Crystal record: K2MgSiS4 (I-42m)

K2MgSiS4 was modelled from Na2CdSiSe4 (I-42m; itself a constructed crystal) by replacing Cd by Mg, then replacing Se by S, then replacing Na by K.

Our DFT code relaxed the cell in r2SCAN, with our DFT code's soft PAW datasets, plane waves to 500 eV, Gaussian smearing of 0.02 eV. That geometry also served for the hybrid HSE06 (Quantum ESPRESSO). A copy was also relaxed with PBEsol (our DFT code).

Computing times, on virtual CPUs of a shared AMD EPYC server
Method | k-points | One run
r2SCAN (our DFT code) | 5×5×5 | 32 s on 1 CPU
PBEsol (our DFT code) | 5×5×5 | 23 s on 1 CPU
TASK (VASP) | 5×5×5 | not given
r2SCAN+D3(BJ)-ATM (our DFT code) | 5×5×5 | 18 s on 1 CPU
HSE06 (Quantum ESPRESSO) | 3×3×3 | not given
DD-r2SCANH (VASP) | 3×3×3 | not given
HSE06+BSE (VASP) | 6×6×6 | not given
One run is the wall time to compute the 8-atom cell from scratch, at fixed geometry with those k-points, plus any analysis of its bands, orbitals and charges, which differs between methods. One run of DD-r2SCANH (VASP) leaves out the run for its permittivity. The time of a method with +BSE in its name includes its semilocal bands and screening, but not the run whose gap it borrows.

The HSE06 k-mesh misses a band edge, which was reached by a step of 0.17 eV along the r2SCAN bands. The formation energy's elemental references include the S8 molecule.

Tetragonal, I-42m (No. 121), with a = 7.717 Å, c = 6.309 Å
K 4c (0, 1/2, 0)
Si 2b (0, 0, 1/2)
S 8i (0.346, 0.346, 0.212)
Mg 2a (0, 0, 0)

Mg has 4 S at 2.48 Å; Si has 4 S at 2.15 Å.

Property | r2SCAN | HSE06 | PBEsol
Band gap (eV) | 4.26 | 4.73 | 3.58
Formation energy (eV/atom) | −1.384 | n/a | −1.201
Volume per atom (Å³) | 23.48 | n/a | 22.79
Mean static permittivity | 7.1 | n/a | 7.8
Bulk modulus (GPa) | n/a | n/a | 29
Harmonic-mean electron mass (m_e) | 0.612 | n/a | n/a

In r2SCAN the valence edge is mainly S p. Local-orbital PBEsol in the program CP2K disagrees on the harmonic-mean electron mass, giving 0.300 m_e. AM05 in the program VASP disagrees on the harmonic-mean electron mass, giving 0.305 m_e. Excitons were added by the Bethe-Salpeter equation (HSE06+BSE, in VASP), on PBEsol bands moved rigidly to the gap of HSE06. In tests, such excitons' binding energies lay up to 35% above those of published calculations. The ions are held still. In a polar crystal their screening weakens the real binding, at times severalfold if it is well under 1 eV. The equation's k-mesh and limited bands can put its refractive index 5% off, or 10% near the absorption edge. HSE06's gap is often 1 to 3 eV too narrow in a wide-gap crystal, and about 1 eV in a thin film, which puts the excitons too low by as much, and an index up to 15% too high. In HSE06+BSE, the lowest direct exciton's binding energy is 0.57 eV and the mean refractive index at 589 nm is 2.22. The binding energy counts from the smallest direct gap, and that exciton is dark or weak.

At 0 K, r2SCAN finds no imaginary vibration at the zone centre.